Relaxed structures: amorphous Si50Al33Ca17 oxynitride with 30% N

A learned potential made each cell by melting and quenching, and DFT then relaxed it at 0 K.

A cell of the glass, with its volume free (Al14Ca7N18O43Si21), relaxed in r2SCAN+rVV10:
103
Lattice="10.9242 0 0 0 10.9242 0 0 0 10.9242" pbc="T T T"
Si 0.365 10.672 0.001
O 9.059 2.569 0.08
Al 1.296 4.501 0.145
Al 3.352 6.303 0.249
N 2.336 7.884 0.248
Si 8.617 4.138 0.41
O 7.304 0.679 0.7
N 6.929 4.186 0.689
O 4.963 6.6 0.774
O 7.853 6.826 0.846
Ca 4.366 9.217 0.776
O 10.675 7.185 0.905
Ca 5.471 1.964 0.97
O 1.136 3.242 1.31
O 0.991 10.327 1.392
N 2.065 5.73 1.531
Al 6.351 5.774 1.502
Si 1.291 7.334 1.47
Ca 2.244 1.244 1.706
N 9.554 4.884 1.693
Si 9.322 6.607 1.712
Ca 8.23 9.818 1.959
O 6.03 9.804 2.166
Al 10.847 3.83 2.466
O 4.558 1.042 2.924
O 9.102 7.654 2.897
O 1.316 8.049 2.933
N 3.857 3.848 3.094
Si 2.714 5.161 3.096
N 6.12 5.542 3.293
O 3.816 9.484 3.302
Si 5.105 10.467 3.294
N 10.522 2.406 3.538
O 9.601 10.602 3.618
N 1.238 4.537 3.839
N 3.452 6.664 3.843
O 2.072 1.739 3.958
Si 5.272 4.203 3.957
Al 2.696 8.365 4.026
O 8.026 1.687 4.127
Si 9.554 1.192 4.174
Ca 10.508 8.669 4.231
Si 5.114 6.524 4.344
Al 3.76 2.058 4.404
Si 1.005 2.854 4.426
O 5.647 2.716 4.583
O 6.137 10.585 4.657
O 5.972 7.752 4.924
Al 6.657 1.371 5.054
O 10.828 6.653 5.334
O 3.943 0.607 5.445
O 2.052 9.444 5.436
N 4.986 5.17 5.473
Al 0.793 5.15 5.623
O 3.263 3.144 5.766
O 9.984 1.07 5.853
Al 5.971 9.201 5.855
N 0.538 3.352 5.989
Si 3.287 10.317 6.252
Si 3.681 4.53 6.362
O 4.397 9.189 6.514
O 2.339 5.494 6.632
O 7.077 1.455 6.819
Si 10.458 2.341 6.792
Al 9.987 6.898 6.816
O 8.188 6.96 7.017
O 9.857 8.69 7.118
Ca 6.587 5.402 7.163
N 7.202 9.628 7.193
Ca 0.563 10.199 7.372
N 9.255 3.269 7.625
Si 8.31 8.478 7.726
O 2.699 10.873 7.695
N 10.815 5.677 7.835
O 4.301 4.393 7.88
Si 6.86 0.154 8.013
O 0.315 1.498 8.007
Si 7.863 2.417 8.042
Al 1.647 6.029 8.256
O 1.815 7.744 8.382
O 5.393 0.351 8.543
O 6.762 3.464 8.524
Si 10.029 4.488 8.762
N 8.044 0.988 8.981
O 2.652 2.544 8.972
Al 3.806 0.116 9.202
Si 3.522 3.904 9.231
Si 1.046 2.263 9.265
O 6.366 6.017 9.305
O 8.301 8.213 9.318
O 3.605 9.313 9.54
N 0.332 3.711 9.646
Si 2.145 8.638 9.679
O 0.819 9.661 9.689
N 2.577 5.241 9.772
Al 6.223 4.375 9.942
N 8.9 5.08 9.875
Al 7.888 6.636 9.948
O 4.662 3.619 10.319
O 1.035 1.161 10.439
Si 8.491 1.072 10.656
O 3.872 0.608 10.92
O 9.66 10.846 10.921

A cell of the glass, with its volume free (Al14Ca7N18O41Si20), relaxed in r2SCAN+rVV10:
100
Lattice="10.7099 0 0 0 10.7099 0 0 0 10.7099" pbc="T T T"
O 1.726 5.099 0.326
Si 6.994 8.1 0.278
N 9.69 4.712 0.401
Al 4.769 9.379 0.397
O 9.603 10.327 0.363
Al 0.027 1.178 0.512
O 6.844 3.888 0.493
N 5.328 7.641 0.532
N 1.98 8.197 0.466
Al 7.936 0.485 0.599
Al 9.651 6.552 0.555
O 6.657 9.722 0.676
O 9.163 1.912 0.814
Al 8.483 3.517 0.954
Si 4.606 6.171 0.954
Si 1.78 6.583 1.055
Si 3.094 0.964 1.244
N 1.48 0.451 1.325
N 8.152 7.361 1.3
N 3.871 10.211 1.715
O 3.223 6.469 1.819
Al 2.118 9.463 1.811
N 0.318 6.648 1.869
O 6.978 1.161 2.087
O 5.375 5.617 2.3
O 3.38 2.162 2.421
Ca 5.58 3.379 2.667
O 8.276 3.368 2.741
Si 8.236 7.649 2.965
Ca 5.722 10.139 3.13
Si 7.822 1.868 3.323
Si 0.415 7.351 3.377
O 9.745 8.287 3.43
O 1.645 8.561 3.388
Ca 10.332 4.227 3.54
O 7.571 9.029 3.457
O 9.049 0.847 3.66
Si 4.587 6.035 3.709
Si 2.629 1.897 3.92
O 8.009 6.281 3.877
O 1.054 2.317 4.025
O 3.29 5.194 4.086
O 4.821 7.593 4.129
O 2.895 0.337 4.296
Al 9.134 9.83 4.263
N 0.185 6.172 4.489
O 0.166 10.416 4.524
N 6.742 2.167 4.584
O 5.699 5.177 4.578
Al 1.748 9.78 4.785
Al 10.484 1.411 4.959
O 3.533 2.699 5.013
Si 7.103 5.747 5.158
O 9.363 2.793 5.275
O 5.635 9.741 5.299
Al 3.208 4.354 5.64
Si 5.379 8.194 5.626
Si 7.8 2.802 5.845
Si 0.94 5.975 5.921
O 2.265 6.91 5.904
O 6.759 7.185 5.948
O 8.634 9.768 5.918
Ca 4.973 0.996 5.956
O 1.538 4.487 6.205
N 7.452 4.469 6.233
N 2.012 9.497 6.537
O 10.642 0.953 6.802
N 4.416 7.958 6.924
O 4.284 4.588 7.007
Si 2.759 8.038 6.959
Al 8.945 0.278 7.14
O 10.655 6.597 7.119
N 7.644 1.678 7.188
Al 6.001 4.446 7.426
Ca 8.492 7.911 7.526
Al 1.307 0.096 7.576
O 2.671 1.17 8.107
O 5.249 0.684 8.247
O 9.174 9.877 8.425
N 2.13 7.47 8.534
Si 6.595 1.687 8.561
Si 0.57 6.618 8.648
N 5.759 3.139 8.744
O 6.581 5.473 8.789
O 0.685 4.965 8.898
Ca 5.125 7.178 8.855
Ca 3.077 3.739 9.014
Si 3.833 0.556 9.08
O 1.032 9.915 9.194
O 7.251 8.042 9.416
Si 2.242 8.793 9.64
N 3.739 9.639 9.554
N 10.208 7.413 9.697
Al 10.085 9.281 9.741
O 7.277 1.117 9.856
Si 5.991 4.373 9.909
O 0.771 2.669 10.356
Si 0.415 4.259 10.388
N 4.521 5.056 10.425
O 3.736 1.506 10.484

A cell of the glass, with its volume free (Al13Ca7N17O41Si20), relaxed in r2SCAN+rVV10:
98
Lattice="10.852 0 0 0 10.852 0 0 0 10.852" pbc="T T T"
O 0.553 1.519 0.091
Si 6.955 1.675 0.104
Al 3.9 0.389 0.187
N 3.235 7.7 0.275
O 4.339 4.3 0.356
O 8.56 6.432 0.381
Si 9.981 5.762 0.732
N 6.94 0.14 0.775
Ca 10.122 10.698 0.78
O 9.596 4.122 0.853
O 0.974 8.774 0.85
O 6.468 2.824 1.138
Ca 1.091 3.388 1.344
Si 4.882 3.168 1.414
N 3.993 1.728 1.5
Si 2.521 8.69 1.488
O 3.249 10.176 1.534
Ca 3.903 6.121 2.038
O 10.236 6.262 2.243
Al 7.16 0.185 2.524
O 2.241 4.84 2.565
O 4.975 4.09 2.747
Al 4.061 0.388 2.805
O 2.625 7.922 2.881
O 7.297 6.809 3.132
O 8.775 0.354 3.207
Al 8.834 5.978 3.211
N 5.743 0.099 3.513
O 0.67 3.161 3.689
Si 1.942 4.23 4.016
O 3.499 10.284 4.226
Si 4.841 4.183 4.378
Si 6.342 6.955 4.433
O 5.449 8.323 4.446
O 5.139 5.83 4.495
N 9.085 4.925 4.575
Si 5.074 9.952 4.698
Si 8.967 0.64 4.83
Al 10.152 3.504 4.81
N 3.313 3.696 4.856
Ca 2.103 8.644 4.903
O 6.145 3.431 4.952
O 1.12 5.252 5.036
O 8.58 2.282 5.088
O 10.46 0.381 5.325
O 7.853 10.663 5.638
O 7.305 6.919 5.759
Si 7.298 3.025 6.014
Al 8.697 5.784 6.127
O 10.818 3.038 6.338
N 5.302 10.146 6.337
Si 0.927 5.96 6.464
O 1.875 10.063 6.526
N 10.322 6.779 6.63
O 2.345 6.902 6.557
Si 6.702 0.096 6.801
Ca 2.344 2.906 6.814
Al 0.352 10.723 6.875
N 6.612 1.806 7.014
N 7.819 4.318 7.013
Ca 6.14 8.099 7.292
O 1.176 4.946 7.732
N 10.122 9.514 7.674
O 3.984 1.744 7.772
Al 10.217 2.405 7.816
Ca 3.505 10.442 7.881
O 9.197 1.037 8.002
Si 10.439 7.883 8.003
O 0.896 1.36 8.139
Si 5.43 2.284 8.175
Si 2.687 7.17 8.169
N 7.199 10.093 8.207
N 5.296 3.957 8.415
Si 6.852 4.668 8.397
O 4.02 8.152 8.351
Si 8.89 10.34 8.469
O 6.751 6.276 8.599
N 1.202 7.773 8.744
O 9.197 7.409 8.918
O 3.21 5.876 8.993
N 10.236 3.611 9.168
Si 0.804 4.542 9.31
Al 3.814 4.336 9.529
N 2.11 3.386 9.607
O 5.934 1.647 9.662
Si 1.543 1.725 9.672
O 2.691 0.605 9.832
O 7.658 4.214 9.77
Al 7.789 7.042 9.83
Al 4.595 8.312 10.088
Al 6.833 9.932 10.098
O 8.801 9.962 10.071
O 4.876 10.067 10.107
Si 9.009 3.493 10.291
O 6.423 8.153 10.252
Al 1.404 7.414 10.524
O 8.538 1.978 10.645
N 0.563 5.72 10.613

A cell of the glass, with its volume free (Al13Ca7N17O41Si20), relaxed in r2SCAN+rVV10:
98
Lattice="10.6049 0 0 0 10.6049 0 0 0 10.6049" pbc="T T T"
Al 7.36 1.119 0.144
O 1.93 6.216 0.086
N 0.841 2.461 0.225
O 5.449 5.962 0.166
O 10.237 9.186 0.489
N 7.569 9.868 0.54
Si 9.845 2.249 0.634
Si 6.688 6.952 0.692
O 9.39 3.761 1.185
Al 4.364 1.469 1.256
Si 9.099 9.979 1.316
O 6.114 1.147 1.414
O 5.785 8.103 1.448
Ca 0.645 7.461 1.519
O 7.693 6.149 1.602
O 2.511 8.674 1.552
N 9.275 1.035 1.694
O 3.813 2.998 1.808
Ca 3.761 6.668 1.859
Al 6.034 9.865 1.995
O 1.847 0.661 2.098
O 4.297 10.417 2.104
Al 8.608 4.854 2.28
Si 2.75 9.968 2.528
O 2.209 5.094 2.781
O 9.107 9.433 2.876
O 9.916 5.796 2.988
Si 3.265 3.831 3.051
O 7.316 4.099 3.277
Al 9.076 0.593 3.454
O 4.621 4.752 3.479
Al 1.659 1.157 3.775
Al 0.86 5.641 3.855
O 1.012 7.434 3.865
O 3.83 7.651 3.89
O 6.256 9.405 3.859
N 2.454 2.815 4.155
Si 6.106 4.95 4.153
O 6.476 6.533 4.199
N 2.42 10.082 4.234
N 7.565 1.122 4.294
O 10.508 1.024 4.415
Ca 9.248 7.682 4.365
Al 5.403 7.897 4.575
Al 7.522 2.893 4.7
Al 2.371 8.289 4.657
Si 7.005 10.36 5.09
O 9.194 3.17 5.163
N 0.78 4.856 5.456
Si 1.84 3.583 5.564
N 6.346 4.068 5.562
Si 10.077 1.983 5.75
N 8.261 9.414 5.8
O 1.017 2.273 6.199
O 5.949 0.141 6.289
O 2.115 8.08 6.377
N 5.324 8.109 6.359
O 3.038 3.906 6.597
O 10.169 7.088 6.713
Ca 2.135 0.293 6.84
O 8.432 5.388 6.803
O 0.139 9.63 6.859
Si 7.028 4.553 7.041
Al 10.355 5.217 6.975
N 9.356 1.241 7.105
Si 9.14 10.143 7.062
Si 0.75 8.085 7.195
Si 5.288 9.592 7.259
Ca 7.866 7.456 7.352
O 4.722 2.496 7.838
N 7.38 3.061 7.818
O 3.861 10.112 7.783
Al 5.088 7.196 7.912
Si 3.376 3.36 8.066
O 9.994 3.749 8.102
N 6.031 5.579 8.103
O 1.221 5.602 8.244
Si 8.931 2.502 8.297
O 2.23 2.308 8.519
N 8.828 9.479 8.632
Si 6.085 2.384 8.674
N 6.028 8.827 8.659
O 3.559 7.214 8.8
O 0.926 8.202 8.811
N 3.599 4.631 9.187
Si 2.512 6.004 9.17
O 1.257 0.119 9.341
O 6.35 0.948 9.298
Al 10.554 9.542 9.399
Si 5.279 4.896 9.516
Si 7.426 9.078 9.59
Ca 3.244 9.344 9.788
N 8.825 1.916 9.894
Si 1.882 1.534 9.956
O 5.88 3.445 9.959
Ca 0.331 4.526 10.108
O 7.641 7.473 10.061
O 3.377 1.054 10.466

A cell of the glass, with its volume free (Al13Ca7N19O42Si22), relaxed in r2SCAN+rVV10:
103
Lattice="10.8209 0 0 0 10.8209 0 0 0 10.8209" pbc="T T T"
Si 7.74 9.498 0.085
Si 0.238 1.502 0.17
Al 3.045 2.754 0.225
Al 0.383 4.495 0.163
N 6.313 10.454 0.251
O 8.215 1.595 0.362
N 2.391 4.54 0.392
Si 2.52 8.902 0.437
O 2.664 7.241 0.673
Al 10.343 8.743 0.751
O 1.129 9.301 1.106
Al 6.429 4.413 1.234
Si 9.186 5.73 1.15
O 3.811 9.457 1.271
N 8.902 9.845 1.321
O 9.66 7.244 1.404
O 4.87 5.251 1.516
Si 5.341 10.06 1.561
Si 8.932 0.731 1.701
O 10.371 4.731 1.719
N 10.534 1.373 1.83
Si 3.421 4.546 1.821
O 7.734 5.512 1.811
N 3.536 2.897 1.952
N 5.153 0.716 2.331
O 6.045 8.849 2.366
O 6.668 3.265 2.604
Ca 4.389 7.312 2.552
Si 3.844 1.622 3
Si 6.302 1.74 3.119
O 2.798 5.349 3.064
Ca 8.008 7.819 3.126
N 7.968 1.061 3.203
O 2.478 0.885 3.399
Al 0.814 1.439 3.573
Ca 9.451 3.797 3.668
O 5.959 6.525 4.01
N 4.96 2.169 4.247
O 9.734 5.912 4.183
Al 2.072 4.543 4.428
Si 8.772 0.305 4.541
N 10.492 0.408 4.579
N 0.947 3.14 4.552
O 3.37 7.711 4.589
Ca 5.767 4.351 4.718
O 8.331 9.612 4.898
O 1.327 6.094 5.28
Si 6.324 7.182 5.431
O 7.888 7.354 5.462
Si 10.462 6.017 5.59
Al 4.631 1.153 5.732
N 3.453 4.922 5.756
Si 2.856 6.588 5.822
O 5.559 8.608 5.758
Si 3.911 8.807 5.766
O 7.675 3.526 5.869
O 3.773 10.4 5.878
O 8.746 1.12 6.059
O 6.276 0.971 6.201
Si 10.352 0.461 6.319
Al 8.954 8.547 6.338
Al 0.733 3.238 6.475
O 5.756 6.122 6.529
O 10.213 7.297 6.534
N 10.248 4.599 6.568
O 3.657 2.162 6.761
N 3.133 7.845 6.948
O 0.528 1.548 7.009
Al 7.449 1.976 7.084
Si 3.578 3.782 7.095
Si 8.712 4.087 7.071
N 10.019 9.899 7.177
Ca 6.511 10.086 7.512
O 2.034 3.709 7.697
O 7.856 5.335 7.731
N 5.16 3.998 7.929
Si 6.208 5.347 7.887
O 7.762 8.096 7.928
N 8.668 2.872 8.21
Ca 2.253 1.118 8.496
Ca 9.798 6.658 8.722
Al 3.635 8.004 8.685
N 6.38 1.495 8.751
O 5.312 8.629 8.796
Al 9.849 10.03 8.971
Si 6.673 7.764 9.106
O 6.091 6.266 9.197
O 3.338 6.352 9.172
Si 5.594 2.926 9.294
N 8.107 10.332 9.435
O 4.095 2.426 9.749
O 2.72 9.179 9.663
O 10.755 0.43 9.833
O 10.182 8.539 9.842
Al 8.544 3.373 9.972
O 0.768 5.934 9.979
Si 7.139 0.761 10.057
O 10.492 2.976 10.427
N 6.66 3.664 10.404
O 9.15 5.117 10.42
Si 2.352 6.05 10.372
O 7.358 7.94 10.588
O 1.847 1.584 10.785

A cell of the glass, with its volume free (Al14Ca7N18O41Si20), relaxed in r2SCAN+rVV10:
100
Lattice="10.7318 0 0 0 10.7318 0 0 0 10.7318" pbc="T T T"
Si 1.176 1.703 0.235
O 3.065 5.233 0.429
Al 7.898 0.405 0.53
Ca 0.375 9.33 0.642
N 4.641 0.972 0.932
N 7.347 5.852 0.862
Al 3.381 10.317 0.948
O 1.901 0.495 1.086
O 9.949 7.42 1.096
O 0.408 2.467 1.448
Ca 9.239 3.715 1.393
O 2.394 8.702 1.474
O 8.859 1.405 1.603
O 6.912 10.081 1.578
Si 3.722 5.386 1.902
O 4.095 6.981 2.009
Si 5.593 0.177 2.11
O 5.14 4.642 2.082
Ca 8.094 8.057 2.152
Si 6.628 5.293 2.254
Al 10.409 1.091 2.413
N 4.363 9.806 2.581
O 10.273 10.027 2.593
Si 3.504 8.371 2.656
O 7.403 4.002 2.97
O 2.8 4.865 3.141
N 5.938 1.324 3.296
O 6.614 6.515 3.372
Ca 3.283 1.398 3.577
N 0.818 1.121 3.896
Al 6.311 3.09 4.065
O 3.107 8.091 4.203
Al 0.103 10.107 4.311
O 4.588 3.446 4.521
O 0.215 8.128 4.564
Si 3.242 4.399 4.673
O 9.882 5.745 4.835
Si 6.025 0.757 4.872
Si 0.748 2.246 5.13
Al 6.908 6.582 5.131
N 8.27 7.884 5.058
O 6.674 10.009 5.156
Al 1.8 8.096 5.338
O 9.391 10.352 5.289
N 9.932 2.87 5.417
N 2.089 3.355 5.388
Si 9.806 7.247 5.397
O 4.512 0.623 5.491
O 6.709 2.068 5.533
Al 9.031 4.4 5.48
O 1.625 9.909 5.544
O 3.615 5.657 5.605
N 7.149 4.811 5.664
Si 8.141 9.455 5.71
Ca 4.509 9.146 5.99
O 5.962 7.33 6.499
N 1.025 1.535 6.851
Ca 4.77 2.553 6.891
O 10.112 7.353 7.01
N 2.009 7.473 7.016
Si 1.491 10.623 7.051
Al 10.04 2.475 7.189
Al 1.821 3.317 7.315
Si 7.269 4.499 7.329
Al 3.163 6.019 7.278
O 8.025 9.534 7.333
O 8.937 4.403 7.379
O 3.09 10.371 7.575
O 6.782 3.012 7.898
Si 0.625 7.996 7.948
N 0.377 9.743 7.966
N 3.106 4.34 8.076
Si 5.893 6.961 8.114
O 0.311 3.63 8.157
O 5.677 10.038 8.225
O 8.968 1.597 8.309
O 4.299 6.918 8.407
N 6.68 5.529 8.539
Si 7.239 9.465 8.756
Si 4.197 10.498 8.775
Al 9.822 0.01 8.902
O 4.395 1.36 8.992
Si 7.733 2.455 9.145
Al 9.911 4.59 9.067
O 6.659 7.99 9.125
O 9.022 6.276 9.478
N 0.729 7.513 9.575
N 8.408 3.82 9.885
Al 3.251 3.963 9.883
N 8.426 9.996 9.866
Si 7.643 5.408 10.018
O 3.667 9.634 10.033
O 0.107 0.806 10.111
O 2.152 2.623 10.13
N 6.858 1.522 10.198
O 4.88 3.462 10.292
Ca 3.007 7.39 10.282
Si 5.216 1.906 10.398
Si 10.355 6.636 10.494
O 0.019 5.046 10.629
